Relaxed structures from a DFT study of Rh on Mo's site at the 1/2⟨111⟩ 71° mixed dislocation in Mo (Im-3m)

They can include metastable forms and reference structures, such as a clean host or a free molecule. Learned potentials proposed many of the starting structures, and made any amorphous part.

The defect in the dipole's cell (Mo608Rh), relaxed in PBEsol with the first 426 atoms held:
609
Lattice="37.2058 0 -0.4518 1.2365 31.0146 0.4354 0 0 8.1315" pbc="T T T"
Mo 36.503 13.11 -0.17
Mo 32.739 15.192 -0.154
Mo 25.064 1.937 -0.149
Mo 32.927 1.933 -0.083
Mo 28.993 4.07 -0.117
Mo 36.82 4.25 -0.085
Mo 21.181 4.267 -0.144
Mo 25.13 6.333 -0.12
Mo 32.86 6.316 -0.112
Mo 17.371 6.608 -0.111
Mo 28.992 8.49 -0.117
Mo 36.648 8.634 -0.127
Mo 21.357 8.67 -0.1
Mo 32.789 10.741 -0.128
Mo 25.204 10.775 -0.101
Mo 28.992 12.929 -0.115
Mo 21.506 13.174 -0.055
Mo 25.257 15.262 -0.067
Mo 13.905 9.036 0.001
Mo 17.725 11.089 -0.047
Mo 21.602 17.72 0.013
Mo 25.364 19.785 -0.009
Mo 10.41 11.468 0.111
Mo 25.914 24.302 0.098
Mo 22.092 26.64 0.133
Mo 6.924 9.01 0.228
Mo 2.95 15.581 0.2
Mo 26.207 28.594 0.22
Mo 22.271 30.952 0.219
Mo 3.434 6.584 0.337
Mo 3.089 11.046 0.273
Mo 30.236 26.26 0.323
Mo 30.23 30.675 0.32
Mo 3.693 2.279 0.429
Mo 7.634 4.643 0.438
Mo 34.261 28.602 0.422
Mo 38.205 30.953 0.424
Mo 34.562 24.32 0.545
Mo 11.747 2.535 0.604
Mo 19.779 2.158 0.719
Mo 15.888 4.507 0.737
Mo 11.963 6.821 0.708
Mo 35.222 15.301 0.719
Mo 35.098 19.82 0.652
Mo 31.366 21.813 0.748
Mo 27.685 1.873 0.775
Mo 35.569 2.031 0.842
Mo 31.592 4.093 0.797
Mo 23.794 4.17 0.767
Mo 27.705 6.286 0.785
Mo 35.445 6.386 0.794
Mo 19.969 6.503 0.786
Mo 31.546 8.502 0.784
Mo 23.896 8.584 0.795
Mo 16.336 8.886 0.841
Mo 27.727 10.72 0.792
Mo 35.31 10.815 0.764
Mo 20.198 10.967 0.831
Mo 31.505 12.939 0.774
Mo 23.987 13.062 0.827
Mo 27.742 15.172 0.808
Mo 31.481 17.376 0.753
Mo 27.792 19.628 0.838
Mo 20.321 15.509 0.894
Mo 24.059 17.587 0.887
Mo 24.305 22.133 0.948
Mo 9.275 9.206 1.041
Mo 12.848 11.391 0.952
Mo 1.182 26.657 0.961
Mo 5.542 11.198 1.137
Mo 1.664 17.777 1.082
Mo 28.678 24.198 1.081
Mo 24.753 26.512 1.052
Mo 20.862 28.861 1.069
Mo 24.936 30.825 1.146
Mo 6.079 6.699 1.244
Mo 1.978 8.735 1.219
Mo 1.771 13.242 1.159
Mo 28.894 28.484 1.185
Mo 2.253 4.361 1.279
Mo 32.871 30.719 1.268
Mo 2.436 0.066 1.365
Mo 6.379 2.417 1.367
Mo 33.007 26.376 1.351
Mo 36.948 28.74 1.36
Mo 10.405 4.759 1.465
Mo 37.551 19.973 1.516
Mo 37.207 24.435 1.452
Mo 18.37 0.067 1.57
Mo 22.428 2.039 1.639
Mo 14.434 2.425 1.569
Mo 37.691 15.438 1.589
Mo 33.953 17.482 1.607
Mo 33.717 22.009 1.561
Mo 30.302 1.872 1.702
Mo 26.396 4.1 1.68
Mo 34.199 4.157 1.712
Mo 18.549 4.379 1.656
Mo 30.28 6.28 1.691
Mo 22.553 6.41 1.687
Mo 14.726 6.717 1.691
Mo 26.442 8.519 1.693
Mo 34.1 8.553 1.686
Mo 18.83 8.77 1.719
Mo 30.258 10.707 1.687
Mo 22.694 10.862 1.719
Mo 26.483 12.975 1.71
Mo 34.012 13.005 1.66
Mo 30.241 15.144 1.683
Mo 30.231 19.551 1.678
Mo 15.277 11.234 1.798
Mo 19.039 13.299 1.776
Mo 22.786 15.382 1.77
Mo 26.517 17.452 1.752
Mo 22.916 19.93 1.836
Mo 26.736 21.983 1.788
Mo 11.562 9.219 1.891
Mo 23.269 24.411 1.9
Mo 7.973 11.368 1.982
Mo 4.231 13.387 2.03
Mo 27.464 26.366 2.005
Mo 23.527 28.731 1.992
Mo 0.83 6.478 2.149
Mo 4.482 8.855 2.097
Mo 0.609 10.919 2.105
Mo 27.591 30.718 2.084
Mo 1.02 2.149 2.216
Mo 4.919 4.491 2.198
Mo 8.834 6.815 2.218
Mo 31.571 28.487 2.169
Mo 35.532 30.827 2.206
Mo 9.07 2.532 2.331
Mo 31.807 24.203 2.282
Mo 35.722 26.528 2.302
Mo 36.159 22.164 2.403
Mo 17.114 2.289 2.507
Mo 13.177 4.653 2.495
Mo 36.503 13.11 2.54
Mo 36.41 17.632 2.47
Mo 32.668 19.651 2.517
Mo 25.064 1.937 2.562
Mo 32.927 1.933 2.628
Mo 28.993 4.07 2.593
Mo 36.82 4.25 2.625
Mo 21.181 4.267 2.567
Mo 25.13 6.333 2.59
Mo 32.86 6.316 2.599
Mo 17.371 6.608 2.6
Mo 28.992 8.49 2.594
Mo 36.648 8.634 2.584
Mo 21.357 8.67 2.61
Mo 32.789 10.741 2.583
Mo 25.204 10.775 2.61
Mo 28.992 12.929 2.596
Mo 32.739 15.192 2.556
Mo 25.257 15.262 2.644
Mo 28.991 17.365 2.607
Mo 29.079 21.8 2.609
Mo 13.905 9.036 2.712
Mo 17.725 11.089 2.663
Mo 21.506 13.174 2.656
Mo 21.602 17.72 2.723
Mo 25.364 19.785 2.702
Mo 2.414 28.87 2.735
Mo 10.41 11.467 2.822
Mo 25.915 24.302 2.808
Mo 22.092 26.64 2.843
Mo 6.924 9.01 2.939
Mo 2.95 15.581 2.911
Mo 26.207 28.594 2.931
Mo 22.271 30.952 2.93
Mo 3.434 6.584 3.047
Mo 3.089 11.046 2.983
Mo 30.236 26.26 3.034
Mo 30.23 30.675 3.031
Mo 3.693 2.279 3.139
Mo 7.634 4.643 3.148
Mo 34.261 28.602 3.132
Mo 38.205 30.953 3.135
Mo 11.747 2.535 3.315
Mo 34.562 24.32 3.256
Mo 19.779 2.158 3.43
Mo 15.888 4.507 3.448
Mo 11.963 6.821 3.419
Mo 35.222 15.301 3.429
Mo 35.098 19.82 3.363
Mo 27.685 1.873 3.485
Mo 31.592 4.093 3.508
Mo 23.794 4.17 3.477
Mo 27.705 6.286 3.495
Mo 35.445 6.386 3.505
Mo 19.969 6.503 3.497
Mo 31.546 8.502 3.495
Mo 23.896 8.584 3.505
Mo 27.727 10.72 3.502
Mo 35.31 10.815 3.475
Mo 20.198 10.967 3.542
Mo 31.505 12.939 3.485
Mo 23.987 13.062 3.537
Mo 27.742 15.172 3.518
Mo 31.481 17.376 3.464
Mo 27.792 19.628 3.548
Mo 31.366 21.813 3.458
Mo 35.569 2.031 3.553
Mo 16.336 8.886 3.552
Mo 20.321 15.509 3.605
Mo 24.059 17.587 3.598
Mo 12.848 11.391 3.662
Mo 24.305 22.133 3.658
Mo 1.182 26.657 3.671
Mo 9.274 9.205 3.752
Mo 5.542 11.198 3.848
Mo 1.664 17.777 3.792
Mo 28.677 24.197 3.791
Mo 24.753 26.512 3.762
Mo 20.862 28.861 3.78
Mo 1.978 8.735 3.929
Mo 1.771 13.242 3.869
Mo 28.894 28.484 3.895
Mo 24.936 30.825 3.857
Mo 2.253 4.361 3.99
Mo 6.079 6.699 3.954
Mo 32.871 30.719 3.978
Mo 2.436 0.066 4.075
Mo 6.379 2.417 4.078
Mo 33.007 26.376 4.062
Mo 36.948 28.74 4.071
Mo 10.405 4.759 4.176
Mo 37.551 19.973 4.227
Mo 37.207 24.435 4.163
Mo 18.37 0.067 4.28
Mo 22.428 2.039 4.349
Mo 14.434 2.425 4.279
Mo 37.691 15.438 4.299
Mo 33.953 17.482 4.318
Mo 33.717 22.009 4.271
Mo 30.302 1.872 4.413
Mo 26.396 4.1 4.39
Mo 34.199 4.157 4.423
Mo 18.549 4.379 4.367
Mo 30.28 6.28 4.402
Mo 22.553 6.41 4.398
Mo 14.726 6.717 4.402
Mo 26.442 8.519 4.404
Mo 34.1 8.553 4.396
Mo 18.83 8.77 4.429
Mo 30.258 10.707 4.397
Mo 22.694 10.862 4.429
Mo 26.483 12.975 4.42
Mo 34.012 13.005 4.37
Mo 30.241 15.144 4.393
Mo 30.231 19.551 4.388
Mo 15.277 11.234 4.509
Mo 19.039 13.299 4.487
Mo 22.786 15.382 4.48
Mo 26.517 17.452 4.462
Mo 22.916 19.93 4.547
Mo 26.736 21.983 4.498
Mo 11.562 9.219 4.602
Mo 23.269 24.411 4.61
Mo 7.973 11.368 4.693
Mo 4.231 13.387 4.741
Mo 27.464 26.366 4.715
Mo 23.527 28.731 4.703
Mo 4.482 8.855 4.808
Mo 0.609 10.919 4.816
Mo 27.591 30.718 4.794
Mo 1.02 2.149 4.926
Mo 4.919 4.491 4.909
Mo 0.83 6.478 4.86
Mo 8.834 6.815 4.928
Mo 31.571 28.487 4.879
Mo 35.532 30.827 4.917
Mo 9.07 2.532 5.041
Mo 31.806 24.204 4.992
Mo 35.722 26.528 5.012
Mo 36.159 22.164 5.113
Mo 17.114 2.289 5.218
Mo 13.177 4.653 5.205
Mo 36.41 17.632 5.18
Mo 32.668 19.651 5.228
Mo 25.064 1.937 5.272
Mo 32.927 1.933 5.338
Mo 28.993 4.07 5.304
Mo 36.82 4.25 5.336
Mo 21.181 4.267 5.277
Mo 25.13 6.333 5.301
Mo 32.86 6.316 5.309
Mo 17.371 6.608 5.31
Mo 28.992 8.49 5.304
Mo 36.648 8.634 5.294
Mo 21.357 8.67 5.321
Mo 32.788 10.741 5.293
Mo 25.204 10.775 5.32
Mo 28.992 12.929 5.307
Mo 36.503 13.11 5.251
Mo 32.739 15.192 5.267
Mo 28.991 17.365 5.318
Mo 29.079 21.8 5.319
Mo 13.905 9.036 5.422
Mo 17.725 11.089 5.374
Mo 21.506 13.174 5.366
Mo 25.257 15.262 5.354
Mo 21.602 17.721 5.434
Mo 25.364 19.785 5.412
Mo 2.414 28.87 5.445
Mo 10.41 11.467 5.532
Mo 25.914 24.302 5.519
Mo 6.924 9.01 5.649
Mo 2.95 15.581 5.621
Mo 22.092 26.64 5.554
Mo 26.207 28.594 5.641
Mo 22.271 30.952 5.64
Mo 3.089 11.046 5.694
Mo 30.235 26.26 5.744
Mo 30.23 30.675 5.741
Mo 3.693 2.279 5.85
Mo 3.434 6.584 5.758
Mo 34.261 28.602 5.843
Mo 38.205 30.953 5.845
Mo 7.634 4.642 5.859
Mo 11.747 2.535 6.025
Mo 34.561 24.32 5.966
Mo 19.779 2.158 6.14
Mo 11.963 6.821 6.129
Mo 35.222 15.301 6.14
Mo 35.098 19.82 6.073
Mo 27.685 1.873 6.196
Mo 31.592 4.093 6.218
Mo 23.794 4.17 6.188
Mo 15.888 4.507 6.158
Mo 27.705 6.286 6.206
Mo 35.445 6.386 6.215
Mo 19.969 6.503 6.207
Mo 31.546 8.502 6.205
Mo 23.896 8.584 6.216
Mo 27.727 10.72 6.213
Mo 35.31 10.815 6.185
Mo 31.505 12.939 6.195
Mo 23.987 13.062 6.248
Mo 27.742 15.172 6.229
Mo 31.481 17.376 6.174
Mo 31.366 21.813 6.169
Mo 35.569 2.031 6.263
Mo 16.336 8.886 6.262
Mo 20.198 10.967 6.252
Mo 20.321 15.509 6.315
Mo 24.059 17.587 6.308
Mo 27.792 19.628 6.259
Mo 12.848 11.39 6.373
Mo 24.305 22.133 6.369
Mo 1.182 26.657 6.382
Mo 9.274 9.206 6.463
Mo 1.664 17.777 6.503
Mo 28.677 24.197 6.502
Mo 24.753 26.512 6.473
Mo 20.862 28.861 6.49
Mo 1.978 8.735 6.64
Mo 5.542 11.198 6.558
Mo 1.771 13.242 6.58
Mo 28.894 28.484 6.606
Mo 24.936 30.826 6.567
Mo 2.253 4.361 6.7
Mo 6.079 6.699 6.665
Mo 32.871 30.719 6.689
Mo 2.436 0.066 6.786
Mo 6.379 2.417 6.789
Mo 33.007 26.376 6.772
Mo 36.948 28.74 6.781
Mo 10.405 4.758 6.887
Mo 37.551 19.973 6.937
Mo 37.207 24.435 6.873
Mo 18.37 0.067 6.991
Mo 14.434 2.425 6.99
Mo 37.691 15.438 7.009
Mo 33.953 17.482 7.028
Mo 33.717 22.009 6.981
Mo 30.302 1.872 7.124
Mo 22.428 2.039 7.06
Mo 26.396 4.1 7.101
Mo 34.199 4.157 7.134
Mo 18.549 4.379 7.078
Mo 30.28 6.28 7.113
Mo 22.553 6.41 7.109
Mo 14.726 6.717 7.113
Mo 26.442 8.519 7.115
Mo 34.1 8.553 7.107
Mo 18.83 8.77 7.14
Mo 30.258 10.707 7.108
Mo 22.694 10.862 7.14
Mo 26.483 12.975 7.131
Mo 34.012 13.005 7.081
Mo 30.241 15.144 7.104
Mo 30.231 19.551 7.098
Mo 15.277 11.234 7.22
Mo 19.039 13.299 7.198
Mo 22.786 15.382 7.191
Mo 26.517 17.452 7.172
Mo 26.736 21.983 7.208
Mo 11.562 9.219 7.313
Mo 22.916 19.93 7.257
Mo 23.269 24.411 7.32
Mo 7.973 11.368 7.404
Mo 27.464 26.366 7.425
Mo 23.527 28.731 7.413
Mo 4.482 8.855 7.519
Mo 0.609 10.919 7.527
Mo 4.231 13.387 7.452
Mo 27.591 30.718 7.504
Mo 1.02 2.149 7.637
Mo 4.919 4.491 7.62
Mo 0.83 6.478 7.571
Mo 8.834 6.815 7.639
Mo 31.571 28.487 7.589
Mo 35.532 30.827 7.627
Mo 31.807 24.204 7.702
Mo 35.722 26.528 7.722
Mo 9.07 2.532 7.752
Mo 36.159 22.164 7.823
Mo 17.114 2.289 7.929
Mo 13.177 4.653 7.916
Mo 36.41 17.632 7.89
Mo 32.668 19.651 7.938
Mo 28.991 17.365 8.028
Mo 29.078 21.8 8.029
Mo 2.414 28.87 8.156
Mo 14.124 13.567 0.037
Mo 17.855 15.637 0.018
Mo 10.4 15.876 0.106
Mo 21.81 22.249 0.07
Mo 6.689 13.537 0.182
Mo 7.771 0.299 0.522
Mo 15.705 0.193 0.642
Mo 16.581 13.433 0.902
Mo 5.073 28.986 0.947
Mo 9.161 13.644 1.036
Mo 12.898 15.849 0.981
Mo 16.653 17.959 0.962
Mo 9.138 18.082 1.014
Mo 20.442 20.052 0.958
Mo 5.335 20.205 1.025
Mo 12.931 20.269 0.989
Mo 1.457 22.284 1.022
Mo 16.744 22.434 0.993
Mo 9.058 22.518 0.994
Mo 20.67 24.515 1.003
Mo 5.2 24.632 0.994
Mo 12.953 24.765 0.991
Mo 16.844 26.846 1.021
Mo 9.05 26.924 0.991
Mo 12.954 29.142 1.013
Mo 5.419 15.719 1.071
Mo 10.411 0.343 1.469
Mo 19.135 17.845 1.843
Mo 11.65 13.654 1.893
Mo 7.902 15.826 1.944
Mo 15.385 15.756 1.855
Mo 11.65 18.094 1.904
Mo 15.433 20.245 1.89
Mo 7.858 20.28 1.917
Mo 19.285 22.348 1.89
Mo 3.993 22.384 1.914
Rh 11.652 22.529 1.905
Mo 7.784 24.699 1.9
Mo 15.507 24.683 1.909
Mo 3.822 26.768 1.874
Mo 19.46 26.752 1.932
Mo 11.648 26.942 1.905
Mo 7.714 29.086 1.872
Mo 15.577 29.082 1.936
Mo 4.139 17.909 1.959
Mo 5.11 0.191 2.293
Mo 13.049 0.3 2.415
Mo 14.123 13.568 2.748
Mo 17.855 15.638 2.728
Mo 10.401 15.877 2.817
Mo 6.632 18.016 2.84
Mo 14.157 18.046 2.79
Mo 2.828 20.1 2.846
Mo 17.945 20.157 2.78
Mo 10.366 20.282 2.822
Mo 21.81 22.249 2.781
Mo 6.543 22.465 2.814
Mo 14.237 22.5 2.817
Mo 2.606 24.541 2.801
Mo 18.085 24.608 2.812
Mo 10.343 24.769 2.818
Mo 6.444 26.859 2.787
Mo 14.244 26.917 2.819
Mo 10.341 29.143 2.796
Mo 6.688 13.536 2.893
Mo 18.212 28.979 2.859
Mo 7.769 0.3 3.232
Mo 15.705 0.193 3.353
Mo 16.581 13.433 3.612
Mo 9.16 13.643 3.747
Mo 12.899 15.848 3.691
Mo 16.653 17.957 3.672
Mo 9.131 18.07 3.73
Mo 20.444 20.052 3.669
Mo 5.334 20.205 3.735
Mo 12.895 20.334 3.685
Mo 1.458 22.283 3.732
Mo 16.756 22.435 3.71
Mo 9.136 22.516 3.69
Mo 20.672 24.515 3.713
Mo 5.198 24.631 3.704
Mo 12.915 24.695 3.687
Mo 16.845 26.848 3.732
Mo 9.044 26.934 3.707
Mo 5.072 28.987 3.657
Mo 12.956 29.143 3.723
Mo 5.419 15.718 3.781
Mo 10.41 0.342 4.179
Mo 11.649 13.655 4.603
Mo 15.384 15.758 4.565
Mo 19.134 17.846 4.554
Mo 11.651 18.093 4.613
Mo 15.434 20.243 4.6
Mo 7.854 20.279 4.627
Mo 19.28 22.349 4.601
Mo 3.995 22.384 4.626
Mo 11.648 22.528 4.642
Mo 7.782 24.7 4.611
Mo 15.509 24.686 4.62
Mo 3.823 26.769 4.584
Mo 19.459 26.751 4.642
Mo 11.65 26.946 4.616
Mo 7.717 29.083 4.584
Mo 15.576 29.08 4.647
Mo 7.904 15.829 4.655
Mo 4.14 17.908 4.67
Mo 5.11 0.19 5.004
Mo 13.05 0.301 5.125
Mo 17.855 15.638 5.439
Mo 14.123 13.567 5.458
Mo 10.4 15.875 5.528
Mo 14.151 18.057 5.493
Mo 17.948 20.158 5.491
Mo 10.385 20.313 5.522
Mo 21.809 22.249 5.491
Mo 6.558 22.465 5.517
Mo 14.197 22.499 5.516
Mo 2.606 24.541 5.512
Mo 18.088 24.609 5.523
Mo 10.362 24.736 5.517
Mo 6.442 26.861 5.497
Mo 14.235 26.904 5.521
Mo 10.34 29.146 5.507
Mo 6.689 13.538 5.603
Mo 6.63 18.014 5.552
Mo 2.827 20.1 5.556
Mo 18.213 28.979 5.569
Mo 7.77 0.299 5.943
Mo 15.704 0.192 6.064
Mo 16.581 13.434 6.323
Mo 12.899 15.847 6.401
Mo 16.654 17.957 6.381
Mo 9.144 18.093 6.443
Mo 20.442 20.052 6.379
Mo 5.332 20.204 6.445
Mo 12.913 20.3 6.42
Mo 1.459 22.284 6.443
Mo 16.729 22.435 6.423
Mo 9.098 22.516 6.427
Mo 20.671 24.516 6.424
Mo 5.196 24.632 6.414
Mo 12.934 24.73 6.425
Mo 16.847 26.849 6.442
Mo 9.058 26.912 6.42
Mo 5.072 28.986 6.368
Mo 12.955 29.144 6.434
Mo 9.161 13.643 6.457
Mo 5.419 15.719 6.492
Mo 10.412 0.342 6.89
Mo 11.65 13.655 7.314
Mo 15.383 15.759 7.275
Mo 19.134 17.845 7.264
Mo 11.649 18.093 7.325
Mo 15.436 20.245 7.311
Mo 7.856 20.277 7.338
Mo 19.283 22.349 7.31
Mo 3.997 22.384 7.335
Mo 11.648 22.529 7.3
Mo 7.783 24.702 7.321
Mo 15.51 24.682 7.33
Mo 3.822 26.768 7.295
Mo 11.646 26.946 7.326
Mo 7.715 29.085 7.293
Mo 7.903 15.827 7.365
Mo 4.139 17.909 7.38
Mo 19.458 26.752 7.353
Mo 15.575 29.078 7.356
Mo 5.109 0.191 7.714
Mo 13.05 0.301 7.836
Mo 14.164 18.033 8.206
Mo 17.946 20.158 8.201
Mo 6.531 22.465 8.23
Mo 2.605 24.54 8.223
Mo 18.086 24.608 8.234
Mo 6.444 26.861 8.208
Mo 14.25 26.928 8.235
Mo 10.34 29.144 8.218
Mo 6.631 18.015 8.261
Mo 2.826 20.1 8.267
Mo 10.403 20.348 8.258
Mo 14.158 22.5 8.253
Mo 10.381 24.702 8.254
Mo 18.213 28.98 8.281
